Relaxed structures: amorphous SiO2/HfO2 with an oxide layer of 75% V and 25% Ra

Each slab has the added oxide between SiO2 below and HfO2 above. Learned potentials melted, quenched and relaxed it. DFT then relaxed only its middle, for up to 12 steps.

A slab (Hf24O113Ra2Si24V6), relaxed in r2SCAN:
169
Lattice="10.5 0 0 0 10.5 0 0 0 30" pbc="T T F"
O 4.976 3.59 5.267
O 7.311 4.863 5.318
O 5.118 6.359 5.327
O 6.064 8.851 5.379
O 5.819 0.955 5.468
O 8.28 0.032 5.599
O 0.345 1.408 5.645
O 8.697 2.614 5.573
O 3.318 1.573 5.745
Si 5.746 4.946 5.783
Si 4.845 2.131 6.019
O 3.46 8.271 5.982
Si 6.719 10.214 6.004
Si 9.296 1.217 6.149
Si 8.514 4.124 6.13
O 9.864 5.05 6.076
Si 5.002 7.804 6.057
Si 1.825 1.175 6.323
O 1.703 10.051 6.328
O 1.164 7.209 6.534
Si 2.095 8.552 6.809
Si 0.31 5.913 7.108
O 5.679 4.941 7.416
O 5.481 2.404 7.529
O 1.847 2.175 7.611
O 7.958 3.794 7.627
O 6.62 9.999 7.641
O 5.318 7.782 7.657
O 9.252 0.925 7.778
O 1.253 4.799 7.84
Si 6.4 3.652 8.1
O 9.771 6.56 8.133
O 2.117 8.838 8.407
Si 1.799 3.466 8.589
Si 5.643 9.071 8.59
O 8.858 8.914 8.807
O 4.357 10.012 8.908
Si 8.864 0.023 9.087
Si 9.1 7.392 9.281
O 3.155 3.969 9.403
O 7.69 6.646 9.609
Si 2.966 9.551 9.61
O 6.489 3.7 9.678
O 0.938 2.725 9.82
O 7.594 0.626 9.936
O 6.291 8.754 9.983
O 10.067 0.039 10.195
O 2.37 0.428 10.258
O 9.971 7.339 10.649
Si 6.754 7.395 10.691
O 3.243 8.328 10.66
Si 1.658 1.753 10.952
Si 3.396 4.162 11.036
O 5.383 6.614 10.971
Si 6.434 3.755 11.274
Si 7.194 0.801 11.526
O 3.023 5.727 11.463
Si 3.917 7.112 11.532
O 4.89 4.008 11.619
O 2.61 2.872 11.688
Si 10.007 0.038 11.809
O 6.861 2.334 11.867
O 7.469 4.854 11.914
O 7.715 7.927 11.902
O 5.96 10.397 12.032
O 0.713 1.079 12.138
Si 9.33 7.684 12.102
O 8.573 0.521 12.353
O 10.147 9.052 12.545
O 4.307 7.822 12.943
O 9.368 6.41 13.084
O 9.603 3.831 13.22
Si 8.472 5.038 13.197
V 4.824 9.599 13.204
O 3.43 10.443 13.331
O 1.008 2.385 14.631
O 7.625 4.953 14.555
O 1.821 7.104 14.574
O 5.507 9.558 14.671
V 10.298 3.414 14.791
Ra 1.494 10.16 15.169
O 0.357 4.895 15.539
O 5.395 2.819 15.647
O 9.018 2.644 15.734
V 1.679 6.093 15.817
Hf 7.065 3.67 16.008
O 3.206 5.254 15.979
Ra 5.144 7.348 16.255
O 7.945 7.736 16.316
O 3.289 1.73 16.833
O 8.188 10.398 16.937
Hf 4.094 3.622 16.968
O 3.448 9.478 16.98
O 5.913 4.855 17.074
O 1.357 7.168 17.135
O 0.414 0.881 17.452
Hf 9.022 1.545 17.627
V 7.97 8.754 17.572
V 3.929 0.387 17.748
O 7.66 3.138 17.91
O 2.146 4.088 18.102
O 5.497 0.32 18.321
O 6.425 8.55 18.333
O 9.293 8.423 18.676
O 4.779 3.082 18.8
O 4.866 5.913 19.012
O 10.404 2.792 19.107
Hf 0.859 7.612 19.059
Hf 6.408 4.594 19.18
O 0.132 5.662 19.242
O 3.126 0.448 19.303
Hf 1.156 0.988 19.316
O 7.665 6.126 19.422
O 8.702 0.912 19.517
V 1.328 4.178 19.544
O 0.765 9.568 19.562
O 2.585 7.502 19.869
Hf 5.738 9.55 20.069
O 2.152 2.538 20.273
Hf 4.139 2.479 20.63
O 7.83 3.956 20.634
O 2.386 4.94 20.59
Hf 9.121 5.779 20.65
Hf 3.95 6.322 20.638
O 7.504 9.387 20.64
Hf 9.412 9.578 20.612
Hf 9.168 2.536 20.736
O 10.152 7.64 21.028
O 5.261 0.853 21.073
O 5.126 4.249 21.087
O 5.168 7.894 21.111
O 10.498 0.848 21.19
O 10.386 4.164 21.212
O 3.965 2.527 22.812
O 9.216 2.522 22.811
O 3.967 6.019 22.807
O 9.215 6.024 22.807
O 3.965 9.536 22.804
O 9.213 9.535 22.803
O 1.24 2.525 23.011
O 6.491 2.521 23.001
O 1.238 6.022 23.004
O 6.489 6.018 23.008
O 1.238 9.526 23.001
O 6.487 9.521 23.004
Hf 0.122 0.775 23.296
Hf 5.372 0.772 23.293
Hf 0.124 4.271 23.299
Hf 5.372 4.268 23.298
Hf 0.125 7.774 23.291
Hf 5.378 7.77 23.294
Hf 2.709 2.523 24.398
Hf 7.955 2.519 24.394
Hf 2.71 6.022 24.39
Hf 7.96 6.018 24.392
Hf 2.709 9.526 24.388
Hf 7.96 9.523 24.39
O 1.556 0.772 24.822
O 3.998 0.775 24.767
O 6.805 0.772 24.819
O 9.247 0.771 24.768
O 1.559 4.276 24.825
O 4 4.273 24.77
O 6.808 4.267 24.823
O 9.248 4.274 24.767
O 1.563 7.774 24.813
O 4.002 7.775 24.76
O 6.813 7.769 24.819
O 9.252 7.776 24.76

A slab (Hf24O113Ra2Si24V6), relaxed in r2SCAN:
169
Lattice="10.5 0 0 0 10.5 0 0 0 31" pbc="T T F"
O 4.485 0.013 5.192
O 4.401 7.62 5.255
O 4.502 2.638 5.739
O 2.312 8.982 5.832
Si 3.951 9.093 5.791
O 3.802 5.15 5.934
Si 5.057 1.201 6.189
O 6.688 1.162 6.354
Si 4.222 6.594 6.535
O 2.048 3.235 6.566
Si 3.596 3.694 6.583
O 0.42 6.954 6.969
Si 1.615 8.083 7.041
O 8.996 0.065 7.241
O 10.227 4.294 7.192
O 5.656 6.439 7.278
O 4.698 9.013 7.255
O 8.428 6.353 7.467
O 2.917 7.122 7.45
Si 7.608 0.792 7.67
O 4.47 0.941 7.706
Si 0.862 3.185 7.667
Si 9.959 5.845 7.708
O 0.477 1.61 7.85
O 0.916 9.347 7.842
Si 10.395 0.1 8.103
O 4.059 3.789 8.13
Si 6.963 6.134 8.17
Si 5.059 10.08 8.402
O 8.03 2.126 8.541
O 6.933 4.547 8.46
O 6.671 10.283 8.569
O 1.39 3.783 9.093
O 10.182 5.715 9.341
Si 7.168 3.25 9.388
O 6.835 7.12 9.443
O 5.774 2.481 9.624
Si 4.268 3.07 9.558
O 4.34 9.607 9.721
O 10.001 10.416 9.661
Si 0.898 4.939 10.122
O 3.358 1.846 10.168
O 1.935 6.095 10.534
O 4.177 4.289 10.634
O 0.791 8.405 10.826
O 7.656 3.822 10.851
Si 7.212 7.679 10.916
O 8.569 8.557 10.86
Si 9.98 9.34 10.862
Si 4.437 9.121 11.253
O 0.622 4.125 11.51
Si 1.867 7.387 11.518
O 3.382 7.952 11.524
O 5.955 8.567 11.491
Si 3.434 1.449 11.767
O 7.531 6.371 11.812
Si 7.313 4.803 12.132
O 3.889 10.431 12.065
Si 4.395 3.999 12.221
O 10.096 10.248 12.209
O 2.002 1.961 12.412
O 4.579 2.397 12.434
Si 1.566 3.521 12.688
O 5.767 4.704 12.652
O 2.961 4.349 12.939
O 1.413 7.039 13.018
O 9.032 2.096 13.398
O 8.309 4.436 13.355
V 9.191 0.404 13.529
O 7.739 10.131 13.685
O 0.638 3.645 14.045
V 9.426 3.587 14.46
O 3.268 6.543 14.671
V 1.627 7.647 14.749
O 5.871 8.093 14.718
O 10.378 8.202 14.714
O 2.385 9.053 14.839
O 10.032 0.195 15.031
O 5.601 0.357 14.976
V 6.547 9.6 15.278
O 5.373 5.226 15.431
V 4.794 6.73 15.357
O 9.328 5.15 15.524
O 9.297 2.674 15.878
Si 9.739 9.072 15.928
O 8.189 9.534 16.081
O 1.514 7.009 16.465
O 1.636 1.851 16.661
V 8.877 5.989 16.93
O 9.441 7.618 16.894
Hf 10.427 1.244 16.968
O 4.452 7.189 17.012
Ra 2.987 4.285 17.074
O 5.919 9.494 17.061
O 0.285 9.656 17.09
O 7.259 6.077 17.258
Ra 3.352 10.306 17.27
O 9.852 5.55 18.298
Hf 0.677 7.541 18.263
O 7.704 0.536 18.513
Hf 5.77 6.916 18.548
Si 6.628 9.884 18.475
O 5.156 5.092 18.821
O 10.182 1.203 18.967
O 7.23 8.45 18.977
O 7.683 3.239 19.105
O 1.415 3.535 19.099
O 4.184 2.613 19.203
O 2.024 8.706 19.171
O 2.265 0.693 19.545
O 9.906 8.521 19.521
O 5.393 10.227 19.482
O 1.405 6.296 19.714
Hf 5.873 3.499 19.807
Hf 8.471 1.652 20.038
Hf 0.076 4.65 20.075
O 4.536 7.596 20.055
Hf 0.697 10.189 20.221
O 6.964 6.383 20.309
Hf 2.541 2.433 20.357
Hf 8.393 7.784 20.619
Hf 2.635 7.548 20.871
O 6.507 1.747 21.046
O 9.534 3.112 21.082
O 9.634 6.126 21.225
O 9.374 0.094 21.309
O 3.481 5.644 21.366
Hf 5.597 10.43 21.474
O 1.313 4.097 21.611
O 5.9 4.334 21.642
Hf 5.369 6.329 21.593
O 1.173 8.836 21.701
O 1.282 1.331 21.874
O 6.71 8.737 21.883
O 3.742 2.86 22.045
O 3.877 0.209 22.272
O 9.086 8.134 22.486
O 3.64 7.867 22.697
Hf 0.087 2.851 22.821
Hf 2.803 4.587 22.994
Hf 5.491 2.822 23.143
Hf 10.212 6.446 23.23
Hf 10.121 9.848 23.204
O 6.245 6.555 23.342
O 6.291 0.809 23.361
O 1.746 6.179 23.506
Hf 2.65 1.088 23.741
O 9.839 4.513 23.787
Hf 7.512 8.131 23.822
O 9.798 1.345 23.884
O 1.897 3.016 23.913
O 4.531 4.64 24.015
O 1.364 10.143 24.044
O 7.319 3.22 24.079
O 0.278 8.054 24.292
Hf 2.369 8.212 24.296
O 8.454 9.811 24.44
O 8.575 6.553 24.529
O 4.366 1.831 24.565
Hf 8.088 1.469 24.999
Hf 5.173 6.353 25.038
O 3.486 9.945 24.997
Hf 5.405 10.396 24.978
O 5.971 8.424 25.148
Hf 8.212 4.596 25.213
O 3.419 7.085 25.54
O 6.558 5.355 26.012
O 8.81 2.94 26.118
O 6.645 0.777 26.169

A slab (Hf24O113Ra2Si24V6), relaxed in r2SCAN:
169
Lattice="10.5 0 0 0 10.5 0 0 0 30" pbc="T T F"
O 0.985 2.749 5.198
O 1.237 5.369 5.325
O 4.037 5.784 5.396
O 2.121 0.061 5.572
O 10.129 0.573 5.573
O 2.299 7.861 5.55
O 9.185 4.072 5.781
Si 1.067 1.28 5.907
Si 0.334 4.105 5.896
O 6.572 4.59 5.884
Si 2.515 6.272 5.873
O 6.233 7.219 5.944
O 8.583 8.67 5.878
O 7.373 2.01 5.96
Si 5.492 5.781 6.21
Si 7.741 3.559 6.412
Si 1.964 9.177 6.447
O 6.373 9.893 6.417
Si 9.562 9.841 6.486
Si 7.108 8.425 6.577
Si 7.122 0.737 6.975
O 0.416 9.106 6.997
O 8.574 0.166 7.503
O 1.441 1.63 7.476
O 0.587 4.054 7.496
O 2.531 6.176 7.491
O 5.068 5.57 7.77
O 2.905 9.26 7.773
O 3.155 3.699 8.041
O 7.752 3.458 8.068
O 7.347 8.009 8.136
O 6.284 1.317 8.232
Si 1.657 3.068 8.213
Si 3.575 5.255 8.325
Si 6.95 2.509 9.145
Si 2.655 9.559 9.366
Si 7.773 8.211 9.656
O 1.192 8.928 9.692
O 8.93 9.356 9.702
O 2.58 0.627 9.814
O 1.263 2.869 9.764
O 3.437 5.604 9.878
O 5.727 3.214 9.97
O 7.982 1.952 10.267
O 6.359 8.516 10.346
O 3.827 8.978 10.312
Si 10.368 9.5 10.439
O 8.479 7.001 10.492
Si 1.429 1.484 10.582
O 0.093 0.582 10.664
Si 5.035 8.464 11.261
Si 3.634 5.712 11.477
Si 5.398 3.145 11.571
O 4.549 7.012 11.796
O 10.25 8.623 11.788
Si 7.997 1.901 11.904
Si 9.14 7.442 11.934
O 4.549 1.809 12.009
O 4.512 4.432 11.985
O 1.82 1.884 12.101
O 2.171 5.762 12.165
O 7.715 0.359 12.376
O 6.803 2.938 12.35
O 9.368 2.476 12.516
O 9.908 6.146 12.487
O 5.532 9.317 12.565
O 7.914 8.136 12.761
V 3.211 1.648 13.146
Si 0.852 5.706 13.135
Si 7.079 9.521 13.059
O 0.637 4.168 13.575
O 3.182 0.194 13.822
Si 10.157 2.905 13.884
O 1.107 6.788 14.319
O 3.297 2.804 14.434
O 0.289 1.695 14.711
O 7.145 9.676 14.681
O 9.025 3.381 15.009
O 9.669 8.55 15.153
O 5.938 3.188 15.345
V 4.398 3.285 15.805
V 0.319 7.118 15.915
V 8.415 9.39 15.894
O 9.614 6.118 16.229
O 4.225 4.927 16.341
O 9.06 0.43 16.408
V 9.373 2.236 16.363
Ra 1.952 0.323 16.482
O 1.672 5.877 16.613
Ra 7.049 5.422 16.683
O 7.802 8.423 17.11
O 4.113 2.307 17.15
O 0.297 2.569 17.232
O 0.761 8.204 17.18
O 8.09 2.78 17.291
O 3.981 7.319 17.375
V 3.066 5.882 17.487
O 2.997 4.465 18.665
O 6.043 4.089 18.962
O 2.528 9.383 18.981
O 2.399 1.753 19.122
O 9.421 4.077 19.137
O 2.367 6.784 19.104
O 6.111 6.787 19.066
O 9.448 6.841 19.122
O 5.939 9.304 19.074
O 9.488 9.33 19.106
O 9.434 1.546 19.238
O 5.998 1.592 19.169
Hf 4.33 2.834 19.311
Hf 0.551 2.78 19.37
Hf 0.672 8.153 19.37
Hf 4.274 8.176 19.363
Hf 7.743 8.175 19.39
Hf 7.722 2.85 19.471
Hf 5.957 0.201 20.629
Hf 2.485 0.256 20.598
O 0.895 4.331 20.636
Hf 2.56 5.46 20.643
Hf 6.018 5.459 20.598
Hf 9.495 5.5 20.602
Hf 9.473 0.163 20.671
O 4.258 4.286 20.829
O 0.779 9.589 20.836
O 7.707 4.336 20.899
O 4.194 9.597 20.874
O 7.702 9.572 20.872
O 4.204 1.618 21.021
O 4.245 6.875 20.99
O 0.702 1.612 21.078
O 7.71 1.593 21.107
O 0.729 6.863 21.059
O 7.747 6.872 21.064
O 2.474 0.464 22.743
O 5.983 0.468 22.741
O 9.484 0.467 22.737
O 2.472 5.716 22.745
O 5.982 5.721 22.741
O 9.479 5.721 22.748
O 2.477 2.988 22.943
O 5.98 2.992 22.933
O 9.478 2.995 22.935
O 2.487 8.241 22.94
O 5.987 8.244 22.932
O 9.489 8.242 22.94
Hf 0.726 1.874 23.226
Hf 4.23 1.877 23.229
Hf 7.731 1.877 23.222
Hf 0.736 7.125 23.233
Hf 4.236 7.128 23.227
Hf 7.736 7.128 23.228
Hf 2.478 4.46 24.328
Hf 5.981 4.462 24.323
Hf 9.478 4.46 24.328
Hf 2.487 9.71 24.329
Hf 5.989 9.71 24.323
Hf 9.489 9.713 24.324
O 0.731 0.499 24.698
O 4.233 0.501 24.697
O 7.74 0.501 24.692
O 0.73 5.749 24.705
O 4.229 5.752 24.695
O 7.727 5.753 24.7
O 0.724 3.308 24.755
O 4.232 3.312 24.753
O 7.728 3.311 24.751
O 0.741 8.557 24.761
O 4.242 8.56 24.755
O 7.736 8.56 24.753

A slab (Hf24O113Ra2Si24V6), relaxed in r2SCAN:
169
Lattice="10.5 0 0 0 10.5 0 0 0 30" pbc="T T F"
O 5.09 1.649 5.222
O 2.459 2.173 5.238
O 3.092 10.142 5.205
O 7.808 2.2 5.487
O 2.63 7.328 5.512
Si 3.602 1.123 5.707
O 6.095 4.151 5.749
O 10.441 2.784 5.802
Si 6.279 2.517 5.939
O 2.141 4.635 5.895
O 9.418 0.23 5.965
O 0.182 6.115 5.957
Si 1.507 3.139 6.134
Si 3.26 8.761 6.055
Si 9.194 1.832 6.264
Si 1.749 6.162 6.288
O 4.846 8.746 6.278
O 8.343 5.433 6.394
O 9.32 8.074 6.522
Si 6.777 5.261 6.739
O 6.265 6.781 6.694
O 7.219 9.412 6.817
Si 9.443 6.507 6.893
Si 8.832 9.543 6.918
Si 6.088 8.315 7.185
O 3.617 1.126 7.338
O 6.202 2.205 7.538
O 2.619 8.9 7.533
O 1.699 2.822 7.729
O 8.988 1.961 7.888
O 1.749 6.509 7.895
O 6.53 4.688 8.239
Si 3.077 2.262 8.365
O 9.324 9.931 8.417
O 4.138 3.494 8.465
O 9.465 6.393 8.525
Si 5.746 3.326 8.616
Si 2.61 7.685 8.607
O 5.972 8.357 8.817
O 3.969 6.852 8.921
Si 9.207 0.902 9.084
O 2.97 1.595 9.846
Si 5.172 7.404 9.835
O 1.912 8.279 9.933
O 7.932 0.984 10.048
O 10.476 1.262 10.041
O 6.054 2.903 10.115
Si 9.595 6.466 10.144
O 5.979 6.166 10.411
O 9.76 8.055 10.639
O 0.6 6.132 10.774
O 8.446 5.601 10.888
Si 0.848 7.762 11.041
O 4.622 8.295 11.041
Si 3.19 1.416 11.447
Si 7.665 0.663 11.594
Si 0.064 1.496 11.638
Si 6.982 5.739 11.595
O 6.635 9.92 11.559
Si 5.797 2.955 11.703
O 4.014 0.099 11.904
O 1.647 1.25 12.05
O 4.203 2.627 11.968
Si 5.143 9.455 12.026
O 10.209 2.971 12.197
O 6.34 4.388 12.235
O 9.226 0.588 12.287
O 6.83 1.853 12.324
O 1.313 8.373 12.456
O 7.057 6.884 12.7
O 5.356 8.783 13.489
Si 6.769 8 13.83
O 7.937 9.122 13.779
V 10.196 3.37 13.954
V 1.592 8.898 14.166
O 1.066 4.057 14.469
O 8.883 4.29 14.526
O 2.793 10.125 14.577
O 0.166 9.567 14.791
Hf 8.843 10.465 14.834
O 9.83 1.939 14.919
O 1.919 7.581 15.03
O 7.326 1.208 15.316
O 6.747 7.293 15.262
Hf 8.234 3.052 16.111
V 3.124 0.344 16.217
O 6.284 3.54 16.425
O 4.757 0.811 16.492
O 8.202 9.536 16.535
O 2.146 1.556 16.606
Ra 1.122 5.616 16.764
O 4.132 5.449 16.952
Hf 7.498 7.658 17.042
Hf 6.644 0.355 17.115
O 9.161 6.666 17.31
O 2.77 9.6 17.389
O 8.381 1.59 17.519
O 9.259 4.075 17.481
V 5.487 4.675 17.467
O 5.846 8.946 17.574
O 6.714 5.842 17.801
Hf 4.087 8.592 18.569
Hf 8.687 5.415 18.92
O 4.892 4.078 19.014
O 6.652 0.805 19.08
O 2.509 7.164 19.084
O 0.033 8.393 19.097
O 2.023 4.175 19.169
O 7.895 7.577 19.34
O 7.484 3.743 19.384
O 5.03 7.052 19.407
Hf 8.471 1.977 19.5
O 9.249 0.088 19.804
Ra 1.58 0.451 19.765
Hf 3.558 5.548 19.766
V 9.135 8.869 19.929
O 4.332 9.885 19.947
O 10.327 5.601 20.023
O 10.27 2.844 20.062
V 1.114 3.837 20.599
Hf 0.996 7.355 20.76
Hf 5.798 0.427 20.875
Hf 6.015 3.705 20.867
Hf 6.374 7.151 20.884
O 4.827 2.129 20.959
O 2.083 2.602 21.2
O 4.901 5.42 21.236
O 7.51 5.57 21.183
O 7.016 9.088 21.239
O 7.406 1.978 21.286
O 2.111 5.556 21.261
O 2.104 8.858 21.28
O 9.739 8.449 21.392
O 0.909 0.294 22.939
O 0.904 3.79 22.939
O 0.907 7.291 22.941
O 6.159 0.289 22.95
O 6.154 3.784 22.952
O 6.156 7.28 22.952
O 3.438 0.289 23.134
O 8.687 0.287 23.144
O 3.434 3.793 23.137
O 3.436 7.291 23.136
O 8.684 7.286 23.147
O 8.681 3.784 23.152
Hf 2.321 2.04 23.418
Hf 7.57 2.034 23.439
Hf 2.32 5.541 23.42
Hf 7.57 5.535 23.439
Hf 2.321 9.041 23.42
Hf 7.573 9.036 23.434
Hf 4.904 0.287 24.531
Hf 10.162 0.288 24.529
Hf 4.903 3.788 24.533
Hf 10.162 3.785 24.531
Hf 4.903 7.287 24.533
Hf 10.16 7.287 24.53
O 0.957 2.04 24.896
O 3.758 2.04 24.947
O 6.2 2.034 24.911
O 0.956 5.538 24.897
O 6.201 5.533 24.911
O 0.955 9.043 24.895
O 6.199 9.037 24.902
O 9.015 2.034 24.964
O 3.757 5.542 24.952
O 9.016 5.538 24.96
O 3.757 9.039 24.955
O 9.014 9.039 24.961

A slab (Hf24O113Ra2Si24V6), relaxed in r2SCAN:
169
Lattice="10.5 0 0 0 10.5 0 0 0 30" pbc="T T F"
O 4.387 8.602 5.217
O 2.157 7.042 5.357
O 7.006 9.18 5.382
O 1.742 9.541 5.435
O 4.971 0.527 5.627
O 9.665 8.575 5.644
Si 2.89 8.423 5.792
Si 5.517 9.542 5.934
O 10.315 5.756 6.037
O 5.868 2.868 6.071
O 2.182 4.626 6.096
O 7.888 6.806 6.14
O 10.125 0.453 6.164
O 8.047 4.34 6.241
Si 8.16 8.385 6.215
Si 1.388 6 6.334
Si 0.329 9.527 6.254
O 3.144 2.26 6.38
Si 4.702 1.822 6.538
O 0.4 2.81 6.555
Si 8.85 5.644 6.705
Si 1.938 3.24 6.859
Si 7.188 3.207 6.963
Si 9.874 1.693 7.136
O 8.286 2.009 7.119
O 3.113 8.473 7.409
O 5.635 9.435 7.547
O 8.072 8.752 7.81
O 0.643 9.047 7.792
O 1.496 6.551 7.865
O 4.987 1.571 8.131
O 8.966 5.626 8.329
Si 1.843 8.073 8.333
O 1.97 3.516 8.444
O 6.578 3.609 8.433
O 10.328 1.296 8.621
Si 6.776 9.222 8.674
Si 5.517 2.701 9.275
O 4.162 3.466 9.73
Si 2.616 3.104 9.844
O 6.443 8.035 9.778
Si 8.977 5.761 9.889
O 1.968 8.138 9.937
O 7.015 10.315 9.884
Si 0.607 1.143 10.024
O 2.201 1.525 9.965
O 9.439 7.27 10.261
O 10.02 4.71 10.507
O 7.552 5.531 10.646
O 0.54 10.174 10.646
O 6.19 2.432 10.726
Si 6.71 9.106 11.007
O 10.389 2.161 11.053
O 1.901 3.872 11.087
Si 1.408 8.952 11.24
Si 0.317 3.672 11.427
Si 9.301 7.722 11.805
O 8.032 8.767 11.934
O 5.369 9.271 11.852
O 2.689 9.349 12.144
O 3.904 7.051 12.226
O 0.291 8.214 12.206
Si 6.082 2.95 12.293
Si 7.586 5.46 12.266
O 4.901 4.176 12.405
O 7.448 3.895 12.651
O 8.871 6.407 12.719
Si 4.087 8.655 12.678
O 10.453 3.87 12.981
O 6.384 6.287 13.021
V 4.682 5.758 13.11
O 5.807 1.796 13.291
O 4.411 8.843 14.209
O 8.622 1.866 14.508
V 9.774 3.174 14.467
O 3.013 3.151 14.725
O 4.314 5.892 14.675
Ra 4.474 0.804 15.176
O 0.56 2.619 15.319
Ra 6.974 7.87 15.346
O 9.158 4.466 15.38
O 7.075 10.466 15.727
Si 7.864 1.323 15.897
V 2.225 3.469 16.096
O 6.699 2.526 16.214
O 1.198 4.912 16.261
O 6.718 5.217 16.383
O 3.686 4.565 16.824
O 9.003 1.431 17.042
Hf 9.979 5.231 17.145
V 3.713 6.226 17.147
O 2.349 2.169 17.212
O 2.292 7.128 17.23
V 6.922 3.92 17.282
O 9.041 6.952 17.274
O 5.133 7.212 17.3
O 8.534 4.05 18.064
O 7.085 1.824 18.779
O 5.991 4.106 18.767
Hf 9.07 2.06 18.925
O 0.332 3.413 18.902
O 0.178 6.03 18.983
O 3.702 6.06 18.999
O 3.806 0.833 19.127
O 0.209 8.575 19.148
O 0.194 0.866 19.188
O 7.157 6.402 19.241
O 3.618 8.563 19.211
Hf 1.971 2.014 19.32
O 3.584 3.333 19.267
Hf 8.978 7.329 19.324
O 7.121 8.997 19.25
Hf 5.392 7.343 19.449
Hf 1.894 7.354 19.351
Hf 5.325 2.142 19.494
O 8.557 0.477 20.528
Hf 0.151 4.612 20.57
Hf 7.155 4.803 20.576
Hf 0.206 9.939 20.611
Hf 3.711 9.935 20.619
O 5.776 0.453 20.745
Hf 3.621 4.715 20.654
V 7.231 9.914 20.703
O 1.979 0.546 20.829
O 8.844 3.307 20.846
O 1.906 5.847 20.766
O 8.967 5.844 20.79
O 5.353 5.845 20.889
O 1.817 3.278 21.069
O 5.48 3.281 21.126
O 5.4 8.534 21.106
O 1.881 8.564 21.067
O 8.876 8.588 21.072
O 0.148 4.448 22.722
O 3.648 4.448 22.723
O 7.15 4.445 22.722
O 0.156 9.699 22.718
O 3.655 9.694 22.718
O 7.15 9.697 22.721
O 0.149 1.922 22.916
O 3.651 1.92 22.909
O 7.147 1.919 22.913
O 0.145 7.171 22.916
O 3.649 7.169 22.919
O 7.153 7.167 22.91
Hf 1.9 3.037 23.202
Hf 5.398 3.039 23.204
Hf 8.897 3.037 23.204
Hf 1.898 8.285 23.201
Hf 5.402 8.285 23.203
Hf 8.899 8.287 23.201
Hf 0.151 0.45 24.302
Hf 3.652 0.45 24.3
Hf 7.148 0.452 24.304
Hf 0.144 5.7 24.307
Hf 3.646 5.699 24.309
Hf 7.149 5.701 24.306
O 1.903 1.595 24.725
O 5.397 1.6 24.732
O 8.897 1.6 24.731
O 1.897 4.404 24.677
O 5.396 4.407 24.679
O 8.897 4.407 24.677
O 1.893 6.846 24.731
O 5.402 6.848 24.73
O 8.895 6.852 24.736
O 1.903 9.654 24.673
O 5.403 9.657 24.675
O 8.903 9.66 24.669
